Relaxed structures: Cmcm TiSi2(010) on P63mc ZnO(10-10)

4 cells of TiSi2(010) on 3 of ZnO(10-10), with [10-1] along [0001]; the film is strained by +3.9% and −3.3% in the plane and −0.1% along its normal. The learned potential PET-MAD placed the film on the substrate, for up to three pairs of terminations. DFT then relaxed up to 6 Å on each side of the interface, with the rest of the substrate held and the rest of the film rigid, and the same atoms of each slab alone.

The interface (48 O, 32 Si, 16 Ti and 48 Zn atoms), relaxed in r2SCAN+rVV10:
144
Lattice="0 5.2019 0 -9.6961 0 0 0 0 48" pbc="T T F"
O -8.083 3.217 7.059
O -4.851 3.217 7.059
O -1.619 3.217 7.059
Zn -8.087 5.027 7.383
Zn -4.855 5.027 7.383
Zn -1.623 5.027 7.383
Zn -6.467 2.608 7.861
Zn -3.235 2.608 7.861
Zn -0.003 2.608 7.861
O -6.471 0.644 7.988
O -3.239 0.644 7.988
O -0.007 0.644 7.988
O -6.465 3.235 9.818
O -3.233 3.235 9.818
O -0.001 3.235 9.818
Zn -6.465 5.194 9.891
Zn -3.233 5.194 9.891
Zn -0.001 5.194 9.891
Zn -8.081 2.624 10.735
Zn -4.849 2.624 10.735
Zn -1.617 2.624 10.735
O -8.081 0.644 10.767
O -4.849 0.644 10.767
O -1.617 0.644 10.767
Zn -8.08 0.002 12.621
Zn -4.848 0.002 12.621
Zn -1.616 0.002 12.621
O -8.08 3.228 12.621
O -4.848 3.228 12.621
O -1.616 3.228 12.621
O -6.464 0.627 13.554
O -3.232 0.627 13.554
O 0 0.627 13.554
Zn -6.464 2.603 13.554
Zn -3.232 2.603 13.554
Zn 0 2.603 13.554
Zn -6.464 0.002 15.42
Zn -3.232 0.002 15.42
Zn 0 0.002 15.42
O -6.464 3.228 15.42
O -3.232 3.228 15.42
O 0 3.228 15.42
O -8.08 0.627 16.353
O -4.848 0.627 16.353
O -1.616 0.627 16.353
Zn -8.08 2.603 16.353
Zn -4.848 2.603 16.353
Zn -1.616 2.603 16.353
Zn -8.08 0.002 18.219
Zn -4.848 0.002 18.219
Zn -1.616 0.002 18.219
O -8.08 3.228 18.219
O -4.848 3.228 18.219
O -1.616 3.228 18.219
O -6.464 0.627 19.152
O -3.232 0.627 19.152
O 0 0.627 19.152
Zn -6.464 2.603 19.152
Zn -3.232 2.603 19.152
Zn 0 2.603 19.152
Zn -6.464 0.002 21.018
Zn -3.232 0.002 21.018
Zn 0 0.002 21.018
O -6.464 3.228 21.018
O -3.232 3.228 21.018
O 0 3.228 21.018
O -8.08 0.627 21.951
O -4.848 0.627 21.951
O -1.616 0.627 21.951
Zn -8.08 2.603 21.951
Zn -4.848 2.603 21.951
Zn -1.616 2.603 21.951
O -8.044 3.221 23.828
O -4.889 3.222 23.827
O -1.611 3.184 23.821
Zn -8.014 5.195 23.802
Zn -4.916 5.197 23.805
Zn -1.611 5.15 23.776
O -9.678 0.563 24.691
O -3.245 0.565 24.679
Zn -9.667 2.529 24.669
Zn -3.26 2.529 24.654
Zn -6.467 2.628 24.835
O -6.468 0.646 24.868
O -3.245 3.084 26.534
Zn -9.597 5.043 26.476
Zn -3.31 5.043 26.461
O -9.68 3.083 26.553
O -6.473 3.311 26.735
Zn -6.481 0.109 26.775
O -1.607 0.297 27.364
Zn -1.616 2.386 27.402
O -4.718 0.64 27.572
O -8.224 0.656 27.618
Zn -8.103 2.702 27.691
Zn -4.824 2.696 27.657
Ti -1.605 4.734 29.121
Ti -8.855 0.849 29.531
Ti -4.162 0.786 29.484
Si -1.796 2.018 29.795
Ti -6.43 3.58 29.773
Si -9.03 3.547 30.04
Si -3.872 3.472 30.014
Si -6.487 0.979 30.23
Si -2.735 4.977 31.539
Si -0.424 2.197 31.715
Si -5.215 2.294 31.688
Si -7.692 4.801 31.69
Ti -7.691 2.243 32.316
Ti -2.822 2.331 32.343
Ti -5.194 4.87 32.321
Ti -0.383 4.838 32.378
Si -8.872 0.964 34.31
Si -6.441 0.961 34.316
Si -4.019 0.957 34.297
Si -1.6 0.974 34.316
Si -8.875 3.552 34.324
Si -6.447 3.561 34.294
Si -4.016 3.596 34.318
Si -1.598 3.573 34.317
Ti -5.231 2.268 36.304
Ti -0.383 2.268 36.304
Ti -7.655 4.869 36.304
Ti -2.807 4.869 36.304
Si -7.655 2.268 36.914
Si -2.807 2.268 36.914
Si -5.231 4.869 36.914
Si -0.383 4.869 36.914
Si -8.87 0.966 38.524
Si -4.022 0.966 38.524
Si -6.446 3.567 38.524
Si -1.598 3.567 38.524
Ti -6.444 0.964 39.029
Ti -1.596 0.964 39.029
Ti -8.868 3.565 39.029
Ti -4.02 3.565 39.029
Si -5.229 2.258 41.038
Si -0.381 2.258 41.038
Si -7.653 4.859 41.038
Si -2.805 4.859 41.038
Si -7.657 2.267 41.053
Si -2.809 2.267 41.053
Si -5.233 4.868 41.053
Si -0.385 4.868 41.053

The strained slab of Cmcm TiSi2(010) alone (32 Si and 16 Ti atoms), relaxed in r2SCAN+rVV10:
48
Lattice="0 5.2019 0 -9.6961 0 0 0 0 25.6" pbc="T T F"
Si -6.446 0.925 6.705
Si -1.598 0.925 6.705
Ti -6.447 3.526 7.017
Ti -1.599 3.526 7.017
Ti -8.87 0.925 7.076
Ti -4.022 0.925 7.076
Si -8.871 3.526 7.516
Si -4.023 3.526 7.515
Si -5.348 2.122 8.922
Si -0.5 2.122 8.922
Si -7.546 4.929 8.923
Si -2.698 4.929 8.923
Ti -7.72 2.277 9.717
Ti -2.872 2.277 9.717
Ti -5.174 4.773 9.717
Ti -0.326 4.773 9.717
Si -8.871 0.925 11.68
Si -6.447 0.924 11.685
Si -4.023 0.925 11.68
Si -1.599 0.925 11.685
Si -8.871 3.526 11.701
Si -6.447 3.525 11.667
Si -4.023 3.526 11.701
Si -1.599 3.525 11.667
Ti -5.235 2.225 13.687
Ti -0.387 2.225 13.687
Ti -7.659 4.826 13.687
Ti -2.811 4.826 13.687
Si -7.659 2.226 14.296
Si -2.811 2.226 14.296
Si -5.235 4.827 14.296
Si -0.387 4.827 14.296
Si -8.874 0.923 15.907
Si -4.026 0.923 15.907
Si -6.449 3.524 15.907
Si -1.601 3.524 15.907
Ti -6.448 0.921 16.412
Ti -1.6 0.921 16.412
Ti -8.872 3.522 16.412
Ti -4.024 3.522 16.412
Si -7.66 2.224 18.435
Si -5.233 2.215 18.421
Si -2.812 2.224 18.435
Si -0.385 2.215 18.421
Si -7.657 4.816 18.421
Si -5.237 4.825 18.435
Si -2.809 4.816 18.421
Si -0.388 4.825 18.435

The interface (48 O, 32 Si, 16 Ti and 48 Zn atoms), relaxed in r2SCAN+rVV10:
144
Lattice="0 5.2019 0 -9.6961 0 0 0 0 48" pbc="T T F"
O -8.083 3.217 6.843
O -4.851 3.217 6.843
O -1.619 3.217 6.843
Zn -8.087 5.027 7.167
Zn -4.855 5.027 7.167
Zn -1.623 5.027 7.167
Zn -6.467 2.608 7.645
Zn -3.235 2.608 7.645
Zn -0.003 2.608 7.645
O -6.471 0.644 7.772
O -3.239 0.644 7.772
O -0.007 0.644 7.772
O -6.465 3.235 9.601
O -3.233 3.235 9.601
O -0.001 3.235 9.601
Zn -6.465 5.194 9.674
Zn -3.233 5.194 9.674
Zn -0.001 5.194 9.674
Zn -8.081 2.624 10.519
Zn -4.849 2.624 10.519
Zn -1.617 2.624 10.519
O -8.081 0.644 10.55
O -4.849 0.644 10.55
O -1.617 0.644 10.55
Zn -8.08 0.002 12.405
Zn -4.848 0.002 12.405
Zn -1.616 0.002 12.405
O -8.08 3.228 12.405
O -4.848 3.228 12.405
O -1.616 3.228 12.405
O -6.464 0.627 13.338
O -3.232 0.627 13.338
O 0 0.627 13.338
Zn -6.464 2.603 13.338
Zn -3.232 2.603 13.338
Zn 0 2.603 13.338
Zn -6.464 0.002 15.204
Zn -3.232 0.002 15.204
Zn 0 0.002 15.204
O -6.464 3.228 15.204
O -3.232 3.228 15.204
O 0 3.228 15.204
O -8.08 0.627 16.137
O -4.848 0.627 16.137
O -1.616 0.627 16.137
Zn -8.08 2.603 16.137
Zn -4.848 2.603 16.137
Zn -1.616 2.603 16.137
Zn -8.08 0.002 18.003
Zn -4.848 0.002 18.003
Zn -1.616 0.002 18.003
O -8.08 3.228 18.003
O -4.848 3.228 18.003
O -1.616 3.228 18.003
O -6.464 0.627 18.936
O -3.232 0.627 18.936
O 0 0.627 18.936
Zn -6.464 2.603 18.936
Zn -3.232 2.603 18.936
Zn 0 2.603 18.936
Zn -6.464 0.002 20.802
Zn -3.232 0.002 20.802
Zn 0 0.002 20.802
O -6.464 3.228 20.802
O -3.232 3.228 20.802
O 0 3.228 20.802
O -8.08 0.627 21.735
O -4.848 0.627 21.735
O -1.616 0.627 21.735
Zn -8.08 2.603 21.735
Zn -4.848 2.603 21.735
Zn -1.616 2.603 21.735
Zn -8.063 0.007 23.606
Zn -4.863 0.007 23.606
O -8.077 3.237 23.588
O -4.849 3.237 23.588
O -1.615 3.223 23.591
Zn -1.615 5.19 23.576
O -3.226 0.623 24.515
O -0.003 0.622 24.515
Zn -9.688 2.595 24.506
Zn -6.463 2.614 24.512
Zn -3.237 2.595 24.506
O -6.463 0.639 24.59
O -6.462 3.289 26.338
O -3.214 3.227 26.354
O -0.013 3.225 26.355
Zn -3.129 5.186 26.354
Zn -0.098 5.184 26.354
Zn -6.461 0.055 26.467
O -8.182 0.681 27.335
O -4.742 0.683 27.335
Zn -1.614 2.589 27.341
O -1.613 0.626 27.408
Zn -8.083 2.831 27.418
Zn -4.84 2.833 27.418
Si -8.72 0.582 29.013
Si -4.202 0.587 29.014
Si -6.461 3.241 29.401
Ti -1.613 0.625 29.649
Si -1.613 3.249 29.705
Ti -8.855 3.211 29.985
Ti -4.066 3.213 29.985
Ti -6.461 0.615 30.122
Si -2.823 1.891 31.882
Si -0.402 1.887 31.878
Si -2.827 4.569 31.885
Si -0.399 4.566 31.889
Si -7.677 1.93 31.961
Si -5.244 1.929 31.955
Si -7.678 4.51 31.961
Si -5.244 4.511 31.967
Ti -1.613 3.225 33.88
Ti -8.89 0.616 33.961
Ti -4.031 0.625 33.961
Ti -6.461 3.221 33.976
Si -6.461 0.622 34.531
Si -1.613 0.622 34.531
Si -8.885 3.223 34.531
Si -4.037 3.223 34.531
Si -5.247 1.921 36.112
Si -0.399 1.921 36.112
Si -7.671 4.522 36.112
Si -2.823 4.522 36.112
Ti -7.67 1.92 36.68
Ti -2.822 1.92 36.68
Ti -5.246 4.521 36.68
Ti -0.398 4.521 36.68
Si -8.879 0.623 38.675
Si -6.455 0.621 38.691
Si -4.03 0.623 38.675
Si -1.607 0.621 38.691
Si -8.879 3.222 38.691
Si -6.455 3.224 38.675
Si -4.031 3.222 38.691
Si -1.607 3.224 38.675
Ti -5.247 1.917 40.646
Ti -0.399 1.917 40.646
Ti -7.671 4.518 40.646
Ti -2.823 4.518 40.646
Si -7.671 1.916 41.244
Si -2.823 1.916 41.244
Si -5.247 4.516 41.244
Si -0.399 4.516 41.244

The strained slab of Cmcm TiSi2(010) alone (32 Si and 16 Ti atoms), relaxed in r2SCAN+rVV10:
48
Lattice="0 5.2019 0 -9.6961 0 0 0 0 25.6" pbc="T T F"
Si -8.882 0.629 6.978
Si -4.034 0.629 6.978
Si -6.458 3.23 6.978
Si -1.61 3.23 6.978
Ti -6.458 0.629 7.439
Ti -1.61 0.629 7.439
Ti -8.882 3.23 7.439
Ti -4.034 3.23 7.439
Si -7.671 1.93 9.412
Si -5.246 1.93 9.415
Si -2.823 1.929 9.412
Si -0.398 1.93 9.414
Si -7.67 4.531 9.414
Si -5.247 4.53 9.412
Si -2.822 4.531 9.414
Si -0.398 4.53 9.412
Ti -8.883 0.629 11.408
Ti -4.035 0.629 11.408
Ti -6.459 3.23 11.408
Ti -1.611 3.23 11.408
Si -6.459 0.63 12.014
Si -1.611 0.63 12.014
Si -8.883 3.231 12.014
Si -4.035 3.231 12.014
Si -5.245 1.929 13.594
Si -0.397 1.929 13.594
Si -7.669 4.53 13.594
Si -2.821 4.53 13.594
Ti -7.668 1.928 14.163
Ti -2.82 1.928 14.163
Ti -5.244 4.529 14.163
Ti -0.396 4.529 14.163
Si -8.877 0.631 16.158
Si -6.453 0.629 16.174
Si -4.028 0.631 16.158
Si -1.605 0.629 16.174
Si -8.877 3.23 16.174
Si -6.452 3.232 16.158
Si -4.029 3.23 16.174
Si -1.604 3.232 16.158
Ti -5.245 1.925 18.128
Ti -0.397 1.925 18.128
Ti -7.669 4.526 18.128
Ti -2.821 4.526 18.128
Si -7.669 1.923 18.726
Si -2.821 1.923 18.726
Si -5.245 4.524 18.726
Si -0.397 4.524 18.726

The interface (48 O, 32 Si, 16 Ti and 48 Zn atoms), relaxed in r2SCAN+rVV10:
144
Lattice="0 5.2019 0 -9.6961 0 0 0 0 48" pbc="T T F"
O -8.083 3.217 7.024
O -4.851 3.217 7.024
O -1.619 3.217 7.024
Zn -8.087 5.027 7.348
Zn -4.855 5.027 7.348
Zn -1.623 5.027 7.348
Zn -6.467 2.608 7.826
Zn -3.235 2.608 7.826
Zn -0.003 2.608 7.826
O -6.471 0.644 7.952
O -3.239 0.644 7.952
O -0.007 0.644 7.952
O -6.465 3.235 9.782
O -3.233 3.235 9.782
O -0.001 3.235 9.782
Zn -6.465 5.194 9.855
Zn -3.233 5.194 9.855
Zn -0.001 5.194 9.855
O -8.081 0.644 10.731
O -4.849 0.644 10.731
O -1.617 0.644 10.731
Zn -8.081 2.624 10.7
Zn -4.849 2.624 10.7
Zn -1.617 2.624 10.7
Zn -8.08 0.002 12.585
Zn -4.848 0.002 12.585
Zn -1.616 0.002 12.585
O -8.08 3.228 12.585
O -4.848 3.228 12.585
O -1.616 3.228 12.585
O -6.464 0.627 13.518
O -3.232 0.627 13.518
O 0 0.627 13.518
Zn -6.464 2.603 13.518
Zn -3.232 2.603 13.518
Zn 0 2.603 13.518
Zn -6.464 0.002 15.384
Zn -3.232 0.002 15.384
Zn 0 0.002 15.384
O -6.464 3.228 15.384
O -3.232 3.228 15.384
O 0 3.228 15.384
O -8.08 0.627 16.317
O -4.848 0.627 16.317
O -1.616 0.627 16.317
Zn -8.08 2.603 16.317
Zn -4.848 2.603 16.317
Zn -1.616 2.603 16.317
Zn -8.08 0.002 18.183
Zn -4.848 0.002 18.183
Zn -1.616 0.002 18.183
O -8.08 3.228 18.183
O -4.848 3.228 18.183
O -1.616 3.228 18.183
O -6.464 0.627 19.116
O -3.232 0.627 19.116
O 0 0.627 19.116
Zn -6.464 2.603 19.116
Zn -3.232 2.603 19.116
Zn 0 2.603 19.116
Zn -6.464 0.002 20.982
Zn -3.232 0.002 20.982
Zn 0 0.002 20.982
O -6.464 3.228 20.982
O -3.232 3.228 20.982
O 0 3.228 20.982
O -8.08 0.627 21.915
O -4.848 0.627 21.915
O -1.616 0.627 21.915
Zn -8.08 2.603 21.915
Zn -4.848 2.603 21.915
Zn -1.616 2.603 21.915
Zn -4.844 5.18 23.746
Zn -8.134 0.006 23.798
Zn -1.556 0.003 23.796
O -8.114 3.234 23.771
O -4.837 3.217 23.763
O -1.574 3.231 23.772
Zn -6.478 2.574 24.605
Zn -3.204 2.566 24.62
O -6.463 0.605 24.689
O -3.226 0.597 24.689
Zn -9.692 2.593 24.747
O -9.694 0.609 24.905
O -6.457 3.197 26.445
O -3.197 3.178 26.465
Zn -3.262 5.13 26.5
Zn -6.408 5.154 26.504
O -9.677 3.246 26.599
Zn -9.692 0.024 26.829
Zn -4.837 2.678 27.414
O -4.826 0.558 27.608
Zn -8.033 2.728 27.554
Zn -1.605 2.717 27.588
O -7.864 0.561 27.683
O -1.837 0.63 27.663
Si -4.872 0.44 29.373
Si -2.236 0.405 29.381
Si -7.409 0.492 29.402
Si -4.843 3.085 29.709
Si -7.307 2.933 29.815
Si -2.39 3.238 29.793
Si -0.011 2.99 29.927
Si -9.685 0.351 30.04
Ti -3.607 1.707 31.535
Ti -6.056 4.292 31.632
Ti -8.452 1.716 31.831
Ti -1.2 4.25 31.873
Si -6.012 1.662 32.263
Si -1.192 1.667 32.326
Si -3.641 4.322 32.271
Si -8.466 4.296 32.352
Si -7.237 0.393 33.92
Si -2.417 0.383 33.921
Si -9.676 2.978 33.95
Si -4.826 2.986 33.851
Ti -9.676 0.387 34.499
Ti -4.828 0.387 34.499
Ti -7.252 2.988 34.499
Ti -2.404 2.988 34.499
Si -8.464 1.689 36.479
Si -6.041 1.686 36.483
Si -3.616 1.689 36.479
Si -1.193 1.686 36.483
Si -8.466 4.287 36.483
Si -6.04 4.29 36.479
Si -3.617 4.287 36.483
Si -1.192 4.29 36.479
Ti -7.255 0.384 38.436
Ti -2.406 0.384 38.436
Ti -9.678 2.985 38.436
Ti -4.83 2.985 38.436
Si -9.678 0.385 39.103
Si -4.83 0.385 39.103
Si -7.254 2.986 39.103
Si -2.406 2.986 39.103
Si -8.465 1.686 40.817
Si -3.617 1.686 40.817
Si -6.041 4.287 40.817
Si -1.193 4.287 40.817
Ti -6.041 1.685 41.009
Ti -1.193 1.685 41.009
Ti -8.465 4.285 41.009
Ti -3.617 4.285 41.009

The strained slab of Cmcm TiSi2(010) alone (32 Si and 16 Ti atoms), relaxed in r2SCAN+rVV10:
48
Lattice="0 5.2019 0 -9.6961 0 0 0 0 25.6" pbc="T T F"
Si -9.656 0.327 7.127
Si -7.232 0.329 7.07
Si -4.808 0.326 7.126
Si -2.384 0.328 7.07
Si -9.655 2.927 7.07
Si -7.232 2.926 7.127
Si -4.808 2.928 7.07
Si -2.384 2.926 7.126
Ti -8.444 1.628 9.187
Ti -3.596 1.628 9.187
Ti -6.02 4.228 9.186
Ti -1.172 4.229 9.186
Si -6.02 1.628 9.652
Si -1.172 1.628 9.652
Si -8.444 4.229 9.653
Si -3.596 4.229 9.653
Si -7.232 0.327 11.286
Si -2.384 0.327 11.285
Si -9.656 2.928 11.286
Si -4.808 2.928 11.285
Ti -9.656 0.327 11.918
Ti -4.808 0.327 11.918
Ti -7.232 2.928 11.918
Ti -2.384 2.928 11.918
Si -8.443 1.629 13.898
Si -6.021 1.626 13.902
Si -3.595 1.629 13.898
Si -1.173 1.626 13.902
Si -8.445 4.227 13.902
Si -6.019 4.23 13.898
Si -3.597 4.227 13.902
Si -1.171 4.23 13.898
Ti -7.234 0.324 15.855
Ti -2.386 0.324 15.855
Ti -9.658 2.925 15.855
Ti -4.81 2.925 15.855
Si -9.658 0.326 16.522
Si -4.81 0.326 16.522
Si -7.234 2.927 16.522
Si -2.386 2.927 16.522
Si -8.445 1.626 18.236
Si -3.597 1.626 18.236
Si -6.021 4.227 18.236
Si -1.173 4.227 18.236
Ti -6.021 1.625 18.428
Ti -1.173 1.625 18.428
Ti -8.445 4.226 18.428
Ti -3.597 4.226 18.428
